Relaxed point defects in Ba2CaTeO6 (Fm-3m)

Each is one defect in a periodic cell, named by the atoms that it adds and removes. Nearby atoms may have rearranged, and its site needn't be the most stable one. Unless it was free, the lattice is the bulk crystal's, which may come from another functional.

Ba in place of one O atom (Ba13Ca6O35Te6, charge +2), loosely relaxed in r2SCAN:
60
Lattice="8.4096 4.2048 -4.2048 4.2048 -8.4096 -4.2048 -4.2048 -4.2048 -8.4096" pbc="T T T"
Ba 6.254 -6.241 -14.659
O 6.54 -8.349 -12.792
O 8.439 -6.453 -12.772
O 2.008 -8.325 -12.611
Ca 4.243 -8.306 -12.584
O 4.457 -6.063 -12.622
Te 4.149 -4.182 -12.595
Ca 8.379 -4.174 -12.599
O 6.074 -3.842 -12.572
O 3.761 -2.277 -12.575
O 0.03 -8.411 -10.738
O 4.172 -4.202 -10.668
Ba 2.031 -6.277 -10.471
Ba 6.298 -6.333 -10.492
Ba 2.066 -2.081 -10.479
Ba 2.181 -10.41 -10.428
O 0.056 -4.133 -10.417
O 4.423 -0.105 -10.435
O 4.131 -8.309 -10.275
O 8.277 -4.196 -10.285
Ba 6.251 -2.326 -9.941
Ba -2.392 -5.491 -8.538
Te 4.233 0.039 -8.465
Te 4.226 -8.416 -8.356
O 0.036 -6.147 -8.425
O 8.478 -6.136 -8.412
Ca 4.147 -4.274 -8.373
O 1.958 -4.183 -8.418
Te 8.326 -4.239 -8.356
Te 0.084 -3.98 -8.378
O 10.182 -4.029 -8.416
Ca 12.174 -3.973 -8.407
O 6.146 0.014 -8.356
Ca 8.382 -0.045 -8.404
O 6.408 -4.359 -8.326
O 8.224 -2.304 -8.293
O 0.324 -2.061 -8.345
O 4.2 -1.91 -8.342
O 2.306 -8.46 -8.218
O 4.206 -6.519 -8.233
O 8.364 -4.245 -6.452
O 4.147 0.115 -6.544
O 4.448 -8.582 -6.388
Ba 6.365 -6.289 -6.361
Ba 1.952 -6.238 -6.394
O 0.149 -4.165 -6.379
Ba 2.167 -2.029 -6.408
Ba 6.265 2.078 -6.341
O 4.285 -4.302 -6.152
Ba 6.293 -2.112 -6.225
O 8.455 0.067 -6.115
O 2.37 -4.456 -4.266
Te 4.32 -4.285 -4.258
O 4.2 -2.338 -4.345
O 0.018 -1.938 -4.269
O 1.949 -0.013 -4.29
O 4.518 -6.185 -4.194
O 6.473 -0.265 -4.236
Ca 4.241 0.021 -4.247
Ba 2.185 -2.35 -2.838

Ba in place of one O atom (Ba13Ca6O35Te6, charge +4), relaxed in r2SCAN:
60
Lattice="8.4096 4.2048 -4.2048 4.2048 -8.4096 -4.2048 -4.2048 -4.2048 -8.4096" pbc="T T T"
Ba 6.234 -6.248 -14.665
O 6.523 -8.443 -12.724
O 8.355 -6.456 -12.73
Ca 4.252 -8.367 -12.604
O 1.993 -8.314 -12.584
O 4.459 -6.051 -12.595
Te 4.182 -4.153 -12.599
O 6.106 -3.735 -12.648
O 3.867 -2.226 -12.602
O -0.034 -8.403 -10.748
O 4.243 -4.162 -10.674
Ba 2.21 -6.394 -10.557
Ba 6.338 -6.345 -10.498
Ba 2.164 -2.004 -10.523
Ba 2.095 -10.369 -10.407
O 4.355 -0.094 -10.411
O 4.186 -8.346 -10.306
O 8.303 -4.22 -10.29
O -0.356 -4.225 -10.156
Ba 6.24 -2.349 -9.93
Ba -2.327 -5.377 -8.492
Ca 8.35 -0.059 -8.482
Ca -0.01 -8.379 -8.396
Te 4.24 -8.438 -8.378
O 0.295 -6.039 -8.421
Ca 4.267 -4.285 -8.375
Te 8.358 -4.244 -8.355
Te 0.326 -4.12 -8.4
O 10.212 -4.061 -8.44
Ca 12.191 -3.973 -8.38
O 0.003 -2.277 -8.38
Te 4.231 0.035 -8.438
O 6.139 0.064 -8.379
O 2.312 -8.48 -8.282
O 4.181 -6.529 -8.288
O 8.506 -6.15 -8.349
O 6.458 -4.362 -8.307
O 2.125 -4.008 -8.338
O 8.269 -2.304 -8.33
O 4.247 -1.907 -8.32
O -0.485 -4.267 -6.698
O 4.173 0.093 -6.503
O 4.379 -8.555 -6.404
Ba 6.327 -6.234 -6.361
O 8.424 -4.221 -6.447
Ba 2.252 -1.939 -6.372
Ba 2.131 -6.374 -6.334
Ba 6.271 2.074 -6.329
O 4.304 -4.259 -6.158
Ba 6.321 -2.071 -6.21
O 8.401 0.035 -6.129
O 2.319 -4.404 -4.369
Te 4.291 -4.246 -4.267
O 4.174 -2.305 -4.308
O 0.035 -1.966 -4.322
O 4.451 -6.156 -4.224
O 1.959 -0.017 -4.248
Ca 4.238 0.018 -4.193
O 6.486 -0.182 -4.133
Ba 2.088 -2.413 -2.779

Ba in place of one O atom (Ba13Ca6O35Te6, charge -2), loosely relaxed in r2SCAN:
60
Lattice="8.4096 4.2048 -4.2048 4.2048 -8.4096 -4.2048 -4.2048 -4.2048 -8.4096" pbc="T T T"
Ba 6.228 -6.173 -14.621
O 4.177 -6.114 -12.739
Ca 4.109 -8.34 -12.596
O 6.308 -8.341 -12.56
O 8.305 -6.335 -12.594
Te 4.076 -4.216 -12.596
Ca 8.349 -4.155 -12.601
O 1.871 -8.349 -12.487
O 3.759 -2.311 -12.503
O 6.005 -4.248 -12.351
O 5.45 -0.19 -11.057
O -0.251 -8.197 -10.727
O 3.942 -4.26 -10.682
Ba 2.16 -10.512 -10.478
Ba 2.023 -6.307 -10.512
Ba 6.241 -6.331 -10.521
O 0.281 -4.072 -10.479
Ba 2.049 -2.072 -10.419
O 4.122 -8.266 -10.348
O 8.371 -4.028 -10.253
Ba 6.249 -2.144 -9.753
O 2.087 -8.573 -8.554
O 3.924 -6.381 -8.466
O 0.434 -6.171 -8.472
O 8.594 -6.105 -8.502
Ba -2.151 -5.94 -8.524
Te 4.07 -8.355 -8.435
Ca 4.154 -4.252 -8.365
Te 0.088 -4.093 -8.4
Ca 8.399 -0.037 -8.407
Te 4.141 0.079 -8.436
O 6.465 -4.413 -8.342
Te 8.39 -4.226 -8.339
Ca 12.386 -4.073 -8.337
O 1.967 -3.953 -8.336
O 10.265 -4.005 -8.312
O 0.035 -2.115 -8.303
O 4.203 -2.044 -8.155
O 8.264 -2.304 -8.126
O 6.206 0.029 -8.118
Ba 2.048 -1.941 -6.469
O 4.096 0.145 -6.525
Ba 2.028 -6.245 -6.372
O 0.131 -4.375 -6.399
O 8.366 -4.347 -6.436
Ba 6.274 2.068 -6.408
Ba 6.357 -6.38 -6.332
Ba 6.201 -2.153 -6.231
O 4.322 -4.459 -6.108
O 8.636 0.21 -6.082
O 4.155 -2.311 -4.475
O 0.022 -2.064 -4.535
O 6.417 -0.183 -4.468
O 2.269 -4.355 -4.365
O 2.011 0.192 -4.419
Ca 4.232 0.073 -4.287
Te 4.183 -4.251 -4.22
O 4.244 -6.124 -3.968
Ba 2.053 -2.033 -3.052
O 1.036 -0.146 -1.61

Ba in place of one O atom (Ba13Ca6O35Te6, charge +3, atomic moments summing to 0.8 μB), relaxed in r2SCAN:
60
Lattice="8.4096 4.2048 -4.2048 4.2048 -8.4096 -4.2048 -4.2048 -4.2048 -8.4096" pbc="T T T"
Ba 6.245 -6.244 -14.666
O 6.523 -8.415 -12.771
O 8.375 -6.456 -12.749
O 1.998 -8.305 -12.585
Ca 4.244 -8.332 -12.594
O 4.462 -6.053 -12.612
Te 4.164 -4.162 -12.6
O 6.086 -3.773 -12.604
O 3.802 -2.248 -12.586
O -0.011 -8.414 -10.747
O 4.196 -4.182 -10.673
Ba 2.124 -6.336 -10.527
Ba 6.319 -6.33 -10.499
Ba 2.103 -2.051 -10.502
Ba 2.148 -10.395 -10.414
O 0.023 -4.111 -10.366
O 4.397 -0.098 -10.425
O 4.168 -8.315 -10.287
O 8.301 -4.171 -10.288
Ba 6.249 -2.328 -9.909
O 0.138 -6.099 -8.508
Ba -2.368 -5.428 -8.465
Te 4.224 0.034 -8.455
Ca -0.022 -8.378 -8.403
Te 4.239 -8.428 -8.364
O 8.521 -6.135 -8.415
Ca 4.207 -4.282 -8.373
Te 8.342 -4.24 -8.354
Te 0.203 -4.076 -8.419
O 10.191 -4 -8.41
Ca 12.174 -3.974 -8.405
Ca 8.368 -0.049 -8.436
O 6.434 -4.386 -8.329
O 2.036 -4.119 -8.32
O 8.22 -2.305 -8.27
O 0.133 -2.165 -8.308
O 4.22 -1.912 -8.329
O 6.134 0.051 -8.35
O 2.312 -8.487 -8.25
O 4.177 -6.528 -8.243
O -0.2 -4.312 -6.503
O 4.136 0.101 -6.53
O 4.422 -8.584 -6.391
Ba 2.015 -6.295 -6.374
Ba 6.354 -6.269 -6.364
O 8.38 -4.266 -6.447
Ba 2.195 -1.979 -6.397
Ba 6.27 2.073 -6.338
O 4.308 -4.288 -6.155
Ba 6.301 -2.092 -6.213
O 8.436 0.061 -6.123
O 2.341 -4.425 -4.324
Te 4.305 -4.267 -4.266
O 4.175 -2.322 -4.334
O 0.051 -1.953 -4.305
O 1.96 0.002 -4.26
O 4.495 -6.173 -4.211
O 6.482 -0.226 -4.203
Ca 4.245 0.024 -4.243
Ba 2.152 -2.37 -2.782

Ca in place of one O atom (Ba12Ca7O35Te6, charge +2), loosely relaxed in r2SCAN:
60
Lattice="8.4096 4.2048 -4.2048 4.2048 -8.4096 -4.2048 -4.2048 -4.2048 -8.4096" pbc="T T T"
Ba 6.298 -6.33 -14.723
O 6.488 -8.471 -12.819
Ca 4.23 -8.421 -12.658
O 4.28 -2.303 -12.698
O 4.183 -6.168 -12.582
Te 4.216 -4.242 -12.644
Ca 8.356 -4.209 -12.572
O 1.95 -8.703 -12.514
O 8.328 -6.521 -12.526
O 6.132 -4.257 -12.527
Ca 2.136 -10.968 -12.323
O -0.051 -8.456 -10.694
O 4.08 -4.192 -10.725
Ba 2.173 -6.415 -10.558
Ba 6.309 -6.347 -10.574
O 0.369 -4.481 -10.463
Ba 2.038 -2.199 -10.533
Ba 6.287 -2.162 -10.492
O 8.47 -4.315 -10.355
O 4.455 0.073 -10.356
O 4.206 -8.559 -10.255
Ba 2.068 -10.354 -9.705
O -0.045 -2.239 -8.818
Te -0.037 -4.356 -8.557
O 6.451 -4.206 -8.559
O 8.405 -2.279 -8.576
O 4.26 -6.485 -8.495
Ca 4.123 -4.198 -8.455
Te 8.39 -4.196 -8.465
O 4.231 -1.955 -8.491
O 8.403 -6.145 -8.395
O 10.301 -4.232 -8.355
Te 4.189 -0.049 -8.417
Te 4.297 -8.398 -8.319
O 2.357 -8.361 -8.182
O 0.123 -6.25 -8.216
O 1.832 -4.176 -8.199
O 6.117 0.016 -8.2
Ba 6.331 -6.155 -6.757
O 8.285 -4.094 -6.556
O -0.47 -3.826 -6.555
O 4.03 -0.098 -6.511
O 4.415 -8.26 -6.393
Ba 2.137 -6.342 -6.312
Ba 2.052 -2.131 -6.33
Ba 6.302 -2.102 -6.341
O 8.551 -0.099 -6.156
Ba 6.261 2.033 -6.178
O 4.32 -4.313 -6.146
O 6.51 0.009 -4.382
O 2.297 -4.195 -4.303
O 4.358 -2.381 -4.259
Ca 4.244 -0.097 -4.25
O 4.148 -6.225 -4.187
Te 4.219 -4.279 -4.221
Ca 0.002 -4.241 -4.246
O 1.995 -0.03 -4.192
Ca 8.212 4.083 -4.185
O 0.036 -1.922 -3.972
Ba 2.122 -2.224 -2.17

Ca in place of one O atom (Ba12Ca7O35Te6, charge +4), loosely relaxed in r2SCAN:
60
Lattice="8.4096 4.2048 -4.2048 4.2048 -8.4096 -4.2048 -4.2048 -4.2048 -8.4096" pbc="T T T"
Ba 6.356 -6.343 -14.669
Ca 2.129 -10.581 -12.91
Ca 4.307 -8.399 -12.587
O 4.218 -6.175 -12.573
Te 4.217 -4.248 -12.565
O 6.143 -4.25 -12.555
Ca 8.406 -4.198 -12.556
O 4.241 -2.32 -12.576
O 6.521 -8.449 -12.55
O 8.443 -6.527 -12.525
Ca 4.213 -0.116 -12.543
O 1.969 -8.476 -12.417
Ba 6.364 -6.326 -10.67
O -0.068 -8.406 -10.638
O 4.188 -4.237 -10.639
Ba 2.176 -2.057 -10.561
Ba 2.218 -6.427 -10.536
Ba 6.23 -2.246 -10.437
O 4.136 -8.518 -10.312
O 8.519 -4.112 -10.343
O -0.177 -3.955 -10.283
O 4.192 -0.027 -10.29
Ba 2.026 -10.459 -10.026
O 8.473 -6.137 -8.57
O 4.183 -6.529 -8.516
Te 0.062 -4.259 -8.471
O 6.534 -4.153 -8.521
Te 4.24 -8.473 -8.406
O 0.007 -6.117 -8.431
O 10.403 -4.252 -8.364
Ca 4.176 -4.206 -8.389
Te 8.488 -4.189 -8.446
O 8.514 -2.282 -8.359
O 4.21 -1.983 -8.399
Te 4.242 -0.064 -8.376
O 6.184 -0.059 -8.44
O 2.32 -8.461 -8.252
Ca 8.445 -0.064 -8.245
O 1.882 -4.287 -8.072
O 0.064 -2.397 -8.01
O -1.75 -4.238 -7.858
Ba 6.339 -6.279 -7.175
O 4.425 -8.344 -6.463
O 8.381 -4.348 -6.505
O 4.302 -0.094 -6.467
Ba 6.357 -2.166 -6.285
Ba 2.283 -6.454 -6.228
Ba 2.228 -2.037 -6.246
Ba 6.319 2.035 -6.222
O 4.401 -4.363 -6.059
O 8.438 -0.036 -6.075
O 2.294 -4.215 -4.281
O 1.969 -0.064 -4.332
O 4.272 -2.318 -4.182
Ca 4.291 -0.069 -4.233
Te 4.205 -4.219 -4.147
O 0.031 -1.991 -4.136
O 6.506 -0.032 -4.144
O 4.208 -6.187 -4.042
Ba 2.066 -2.211 -2.106

Ca in place of one O atom (Ba12Ca7O35Te6, charge -2), loosely relaxed in r2SCAN:
60
Lattice="8.4096 4.2048 -4.2048 4.2048 -8.4096 -4.2048 -4.2048 -4.2048 -8.4096" pbc="T T T"
Ba 6.21 -6.217 -14.659
O 1.892 -8.276 -12.612
Ca 4.122 -8.315 -12.571
O 8.261 -6.359 -12.641
O 4.356 -6.045 -12.604
Ca 8.306 -4.169 -12.611
Te 4.134 -4.141 -12.605
O 3.867 -2.242 -12.613
O 6.314 -8.383 -12.461
O 6.046 -3.885 -12.52
O 5.526 -0.214 -11.105
O -0.102 -8.262 -10.741
O 4.086 -4.131 -10.682
Ba 6.24 -6.352 -10.496
Ba 2.012 -6.294 -10.458
O 0.207 -4.116 -10.483
Ba 2.139 -10.498 -10.432
Ba 2.034 -2.115 -10.445
O 4.072 -8.375 -10.3
O 8.304 -4.134 -10.263
Ba 6.209 -2.25 -9.901
O 3.994 -6.373 -8.573
Te 4.121 0.041 -8.469
O 2.08 -8.51 -8.44
Te 4.11 -8.361 -8.366
O 0.073 -6.179 -8.447
O 8.588 -6.118 -8.421
Ca -2.258 -5.764 -8.44
Ca 4.136 -4.244 -8.358
Te -0.013 -4.089 -8.418
O 1.903 -4.107 -8.448
Ca 12.407 -4.073 -8.363
O 10.267 -3.979 -8.414
O 0.056 -2.102 -8.401
Ca 8.377 -0.031 -8.435
O 6.467 -4.401 -8.275
Te 8.389 -4.224 -8.344
O 8.232 -2.299 -8.237
O 4.214 -2.041 -8.156
O 6.174 0.046 -8.216
O 4.169 0.146 -6.537
Ba 1.966 -6.243 -6.424
O 0.232 -4.217 -6.423
O 8.458 -4.247 -6.436
Ba 2.013 -1.995 -6.416
Ba 6.245 2.074 -6.426
Ba 6.356 -6.361 -6.302
Ba 6.214 -2.074 -6.255
O 4.217 -4.464 -6.132
O 8.503 0.052 -6.119
O 4.09 -2.323 -4.464
O 1.992 0.101 -4.428
O 2.275 -4.429 -4.259
O 0.023 -2.033 -4.343
O 6.453 -0.168 -4.323
Ca 4.209 0.036 -4.288
Te 4.2 -4.262 -4.243
O 4.351 -6.136 -4.025
Ba 2.108 -2.145 -2.785
O 1.21 -0.2 -1.519

Ca in place of one O atom (Ba12Ca7O35Te6, charge +3, atomic moments summing to 0.7 μB), loosely relaxed in r2SCAN:
60
Lattice="8.4096 4.2048 -4.2048 4.2048 -8.4096 -4.2048 -4.2048 -4.2048 -8.4096" pbc="T T T"
Ba 6.359 -6.347 -14.681
Ca 2.239 -10.737 -12.914
Ca 4.29 -8.419 -12.568
O 4.239 -6.179 -12.615
Te 4.223 -4.254 -12.576
O 6.149 -4.239 -12.618
Ca 8.412 -4.213 -12.568
O 4.207 -2.333 -12.554
O 1.976 -8.527 -12.53
O 6.518 -8.461 -12.499
O 8.429 -6.526 -12.491
Ca 4.21 -0.126 -12.52
O -0.014 -8.507 -10.661
Ba 6.352 -6.329 -10.656
O 4.277 -4.274 -10.66
Ba 2.21 -6.411 -10.515
Ba 2.146 -2.099 -10.502
Ba 6.234 -2.231 -10.437
O 4.134 -8.45 -10.297
O 8.51 -4.096 -10.345
O 4.154 -0.001 -10.26
O -0.353 -3.82 -10.093
Ba 2.032 -10.46 -10.047
O 0.066 -6.189 -8.647
O 8.462 -6.126 -8.555
O 1.982 -4.196 -8.58
O 4.148 -6.523 -8.459
O 6.545 -4.136 -8.516
Te 4.239 -8.469 -8.395
Ca 4.191 -4.189 -8.415
Te 8.493 -4.175 -8.444
O 10.401 -4.226 -8.393
O 4.243 -1.967 -8.39
O 6.181 -0.029 -8.423
Te 0.1 -4.316 -8.295
O 8.505 -2.269 -8.348
Te 4.24 -0.055 -8.35
Ca 8.457 -0.048 -8.267
O 2.32 -8.497 -8.239
O -1.869 -4.334 -7.875
O 0.047 -2.366 -7.83
Ba 6.289 -6.215 -7.142
O 4.403 -8.38 -6.46
O 8.404 -4.332 -6.506
O 4.31 -0.096 -6.429
Ba 6.355 -2.149 -6.272
Ba 2.277 -6.449 -6.243
Ba 2.242 -2.051 -6.226
Ba 6.322 2.031 -6.21
O 4.313 -4.261 -6.098
O 8.389 -0.014 -6.084
O 2.309 -4.25 -4.254
O 1.969 -0.024 -4.322
O 4.245 -6.207 -4.166
Te 4.229 -4.248 -4.169
O 0.063 -1.984 -4.171
Ca 4.271 -0.054 -4.153
O 4.274 -2.33 -4.121
O 6.503 -0.06 -4.092
Ba 2.109 -2.173 -2.063

Ca in place of one O atom (Ba12Ca7O35Te6, charge +1, atomic moments summing to 0.9 μB), loosely relaxed in r2SCAN:
60
Lattice="8.4096 4.2048 -4.2048 4.2048 -8.4096 -4.2048 -4.2048 -4.2048 -8.4096" pbc="T T T"
Ba 6.276 -6.306 -14.7
O 6.502 -8.434 -12.823
O 4.24 -2.346 -12.698
Ca 1.817 -11.117 -12.614
O 1.892 -8.8 -12.616
Ca 4.17 -8.45 -12.64
O 8.399 -6.515 -12.606
Te 4.183 -4.264 -12.619
O 6.105 -4.296 -12.562
Ca 8.366 -4.228 -12.613
O 4.129 -6.193 -12.536
O 0.034 -8.383 -10.687
O 4.098 -4.176 -10.707
Ba 6.29 -6.361 -10.618
Ba 2.093 -6.346 -10.484
Ba 1.958 -2.241 -10.476
Ba 6.317 -2.176 -10.506
O 0.19 -4.38 -10.421
O 8.345 -4.276 -10.395
O 4.495 0.061 -10.382
O 4.158 -8.536 -10.273
Ba 2.207 -10.394 -9.914
O 4.235 -6.406 -8.554
O -0.141 -2.251 -8.629
O 8.389 -6.135 -8.476
Te 8.377 -4.181 -8.506
O 10.262 -4.242 -8.52
O 6.441 -4.125 -8.536
O 8.43 -2.276 -8.545
O 4.219 -1.934 -8.505
Te -0.052 -4.33 -8.418
Ca 4.127 -4.169 -8.444
Te 4.22 -0.032 -8.449
Ca 8.444 -0.039 -8.369
Te 4.291 -8.379 -8.348
O 0.187 -6.267 -8.281
O 1.863 -4.141 -8.34
O 6.147 -0.008 -8.268
O 2.271 -8.436 -8.213
Ba 6.371 -6.146 -6.855
O 8.359 -4.147 -6.579
O 4.11 -0.049 -6.536
O -0.026 -4.048 -6.399
Ba 2.096 -6.28 -6.321
Ba 2.07 -2.148 -6.297
Ba 6.306 -2.112 -6.339
Ba 6.215 1.997 -6.25
O 4.207 -4.325 -6.137
O 8.463 -0.162 -6.12
O 2.026 -0.006 -4.372
O 4.418 -2.364 -4.294
O 6.475 0.002 -4.314
Te 4.186 -4.259 -4.202
O 2.286 -4.062 -4.21
Ca 4.236 -0.1 -4.243
O 3.917 -6.175 -4.078
Ca 8.115 3.988 -4.095
O 0.039 -1.962 -3.979
Ba 2.12 -2.125 -2.102
O 0.996 0.214 -1.584

Ca in place of one Te atom (Ba12Ca7O36Te5, charge -4), loosely relaxed in r2SCAN:
60
Lattice="8.4096 4.2048 -4.2048 4.2048 -8.4096 -4.2048 -4.2048 -4.2048 -8.4096" pbc="T T T"
Ba 6.324 -6.29 -14.722
Ca 4.184 -8.432 -12.709
O 6.484 -8.419 -12.655
O 1.917 -8.396 -12.622
O 8.383 -6.491 -12.626
O 4.199 -6.13 -12.643
Te 4.205 -4.206 -12.613
O 6.1 -4.212 -12.602
Ca 8.302 -4.204 -12.614
O 4.211 -2.282 -12.584
Ca 4.226 0.019 -12.516
O -0.032 -8.411 -10.691
O 4.195 -4.178 -10.689
O 4.215 -8.411 -10.61
Ba 2.086 -2.121 -10.505
Ba 6.324 -2.098 -10.529
Ba 2.244 -10.368 -10.39
Ba 2.218 -6.459 -10.362
Ba 6.163 -6.459 -10.363
O 0.029 -4.203 -10.33
O 8.397 -4.19 -10.328
O 4.207 -0.012 -10.305
O 1.999 -8.424 -8.416
Ca 4.206 -8.412 -8.408
O 4.201 -6.209 -8.405
O -0.014 -6.128 -8.401
O 8.432 -6.127 -8.395
O -1.917 -4.224 -8.401
Te 0 -4.209 -8.412
O 1.917 -4.181 -8.413
O 6.485 -4.173 -8.412
Te 8.41 -4.219 -8.42
O 10.334 -4.2 -8.363
Ca 4.185 -4.109 -8.388
O -0.001 -2.293 -8.436
O 8.402 -2.309 -8.394
O 4.214 -1.899 -8.421
Ca 8.43 -0.099 -8.429
Te 4.204 0.011 -8.395
O 6.13 -0.031 -8.407
O -0.015 -4.23 -6.495
O 8.406 -4.195 -6.51
O 4.22 -0.016 -6.488
Ba 6.453 2.25 -6.453
Ba 2.247 -6.429 -6.446
Ba 6.165 -6.449 -6.426
Ba 6.289 -2.11 -6.288
O 4.19 -8.402 -6.205
Ba 1.961 -1.984 -6.167
O 4.217 -4.182 -6.117
O 8.42 -0.031 -6.128
O 4.203 -6.119 -4.174
O 2.287 -4.227 -4.2
Te 4.205 -4.202 -4.2
O 4.221 -2.284 -4.21
O 0.004 -2.204 -4.205
O 2.206 0.004 -4.197
Ca 4.313 -0.003 -4.202
O 6.515 0.005 -4.215
Ba 1.989 -1.959 -2.247

Ca in place of one Te atom (Ba12Ca7O36Te5, charge -3, atomic moments summing to 0.9 μB), loosely relaxed in r2SCAN:
60
Lattice="8.4096 4.2048 -4.2048 4.2048 -8.4096 -4.2048 -4.2048 -4.2048 -8.4096" pbc="T T T"
Ba 6.316 -6.297 -14.721
Ca 4.188 -8.422 -12.713
O 1.919 -8.404 -12.62
O 6.484 -8.416 -12.648
O 8.384 -6.489 -12.622
O 4.198 -6.13 -12.636
Te 4.205 -4.206 -12.612
O 6.103 -4.212 -12.597
Ca 8.303 -4.202 -12.617
O 4.212 -2.282 -12.59
Ca 4.221 0.009 -12.513
O -0.033 -8.419 -10.697
O 4.189 -4.184 -10.689
O 4.214 -8.398 -10.592
Ba 2.094 -2.114 -10.506
Ba 6.315 -2.099 -10.521
Ba 2.199 -10.392 -10.404
Ba 2.178 -6.425 -10.393
Ba 6.203 -6.426 -10.392
O 0.032 -4.197 -10.324
O 8.402 -4.195 -10.33
O 4.212 -0.007 -10.307
O 2.014 -8.421 -8.419
Ca 4.205 -8.411 -8.408
O 4.197 -6.227 -8.422
O -0.013 -6.122 -8.394
O 8.433 -6.128 -8.4
O -1.919 -4.215 -8.402
Te 0.001 -4.203 -8.404
O 1.92 -4.179 -8.398
O 6.484 -4.184 -8.419
Te 8.41 -4.218 -8.42
O 10.335 -4.202 -8.372
Ca 4.19 -4.106 -8.398
O -0.002 -2.282 -8.418
O 8.404 -2.306 -8.4
O 4.212 -1.901 -8.417
Ca 8.425 -0.101 -8.418
Te 4.205 0.011 -8.396
O 6.13 -0.021 -8.4
O -0.018 -4.212 -6.484
O 8.401 -4.199 -6.509
O 4.215 -0.011 -6.486
Ba 2.201 -6.413 -6.425
Ba 6.211 -6.427 -6.412
Ba 6.414 2.218 -6.424
Ba 6.298 -2.109 -6.296
O 4.194 -8.418 -6.224
Ba 2.005 -1.999 -6.187
O 4.221 -4.201 -6.127
O 8.425 -0.025 -6.127
O 4.205 -6.13 -4.192
O 2.285 -4.231 -4.214
Te 4.204 -4.21 -4.206
O 4.22 -2.29 -4.218
O 0.008 -2.185 -4.19
O 2.191 0.005 -4.194
Ca 4.311 -0.005 -4.199
O 6.512 0.004 -4.219
Ba 2.026 -1.989 -2.218

Te in place of one O atom (Ba12Ca6O35Te7, charge +2), loosely relaxed in r2SCAN:
60
Lattice="8.4096 4.2048 -4.2048 4.2048 -8.4096 -4.2048 -4.2048 -4.2048 -8.4096" pbc="T T T"
Ba 6.249 -6.287 -14.65
O 6.442 -8.565 -12.578
Ca 4.177 -8.477 -12.629
O 1.926 -8.35 -12.619
O 8.254 -6.486 -12.585
O 4.289 -6.12 -12.64
Te 4.227 -4.174 -12.64
Ca 8.411 -4.189 -12.585
O 6.149 -4.096 -12.622
O 4.22 -2.22 -12.622
O 0.004 -8.432 -10.679
Ba 2.244 -6.43 -10.676
O 4.179 -4.185 -10.717
Ba 2.14 -2.066 -10.608
Ba 6.292 -6.346 -10.545
Ba 6.224 -2.198 -10.367
Ba 1.985 -10.387 -10.308
O 4.243 -8.453 -10.32
O 0.521 -4.275 -10.308
O 8.376 -4.169 -10.328
O 4.102 0.014 -10.318
Te -2.003 -4.045 -8.566
O 6.395 -4.255 -8.506
Ca 8.38 -0.034 -8.462
O 2.272 -8.576 -8.415
Te 4.183 -8.44 -8.376
O 4.087 -6.506 -8.41
O 0.769 -6.22 -8.419
O 8.382 -6.118 -8.419
Te 0.52 -4.384 -8.411
Ca 4.196 -4.201 -8.43
Te 8.299 -4.193 -8.412
Ca 12.21 -4.213 -8.35
O -0.598 -2.537 -8.439
O 8.219 -2.277 -8.378
O 4.372 -1.912 -8.404
Te 4.168 -0.008 -8.398
O 6.102 0.147 -8.443
O 10.173 -4.096 -8.335
O 2.123 -3.523 -8.344
Ba 6.158 -6.078 -6.571
O 4.076 -8.467 -6.456
O 0.326 -4.307 -6.524
O 8.252 -4.23 -6.483
O 4.191 0 -6.465
Ba 6.286 -2.054 -6.287
Ba 6.258 2.054 -6.335
Ba 2.179 -6.408 -6.16
Ba 2.188 -2.019 -6.167
O 8.45 0.019 -6.16
O 4.189 -4.218 -6.125
O 6.513 0.014 -4.292
O 4.303 -6.169 -4.2
O 2.287 -4.327 -4.166
Te 4.215 -4.234 -4.199
O 4.136 -2.298 -4.189
O 0.096 -1.964 -4.212
Ca 4.217 0.012 -4.153
O 1.91 0.063 -4.093
Ba 2.024 -2.305 -2.304

Te in place of one O atom (Ba12Ca6O35Te7, charge +4), loosely relaxed in r2SCAN:
60
Lattice="8.4096 4.2048 -4.2048 4.2048 -8.4096 -4.2048 -4.2048 -4.2048 -8.4096" pbc="T T T"
Ba 6.335 -6.298 -14.749
O 6.182 -3.745 -12.968
O 6.469 -8.408 -12.655
O 8.317 -6.431 -12.653
O 4.121 -2.225 -12.67
Ca 4.229 -8.388 -12.618
O 1.965 -8.329 -12.63
O 4.45 -6.062 -12.626
Te 4.147 -4.208 -12.636
Te 6.194 -1.862 -12.39
O -0.002 -8.371 -10.753
O 4.438 -4.089 -10.759
Ba 2.112 -6.408 -10.541
Ba 6.336 -6.312 -10.452
Ba 2.176 -1.996 -10.523
Ba 2.072 -10.425 -10.443
O 4.158 -8.349 -10.368
O -0.13 -4.173 -10.299
O 8.362 -4.136 -10.275
O 4.287 -0.042 -10.326
Ba 6.308 -2.152 -9.517
Te 4.19 -8.375 -8.454
O -0.078 -6.124 -8.532
Ca 0.047 -8.441 -8.393
O 2.263 -8.409 -8.41
O 4.144 -6.463 -8.433
O 8.541 -6.146 -8.411
Ca 4.218 -4.25 -8.397
Te 0.138 -4.154 -8.449
O 10.376 -4.183 -8.427
O -0.147 -2.311 -8.377
Te 4.169 0.064 -8.378
O 1.965 -4.22 -8.343
Te 8.471 -4.247 -8.343
O 4.126 -1.891 -8.251
O 6.103 0.128 -8.278
O 6.532 -4.343 -8.229
O 8.499 -2.298 -8.23
O -0.405 -4.329 -6.646
O 4.241 -8.42 -6.524
O 4.139 0.105 -6.463
Ba 6.307 -6.253 -6.373
O 8.53 -4.288 -6.438
Ba 2.173 -1.988 -6.365
Ba 2.14 -6.352 -6.28
Ba 6.288 2.137 -6.348
O 4.26 -4.247 -6.17
Ba 6.291 -2.108 -6.154
O 8.298 0.029 -6.121
Ca 4.078 -8.281 -4.252
O 2.295 -4.284 -4.339
Te 4.249 -4.22 -4.266
O 4.212 -2.269 -4.324
O -0.004 -1.911 -4.33
O 1.921 0.064 -4.298
O 4.335 -6.135 -4.223
Ca -0.008 -4.189 -4.212
Ca 4.223 0.053 -4.227
O 6.486 -0.076 -4.065
Ba 2.111 -2.145 -2.76
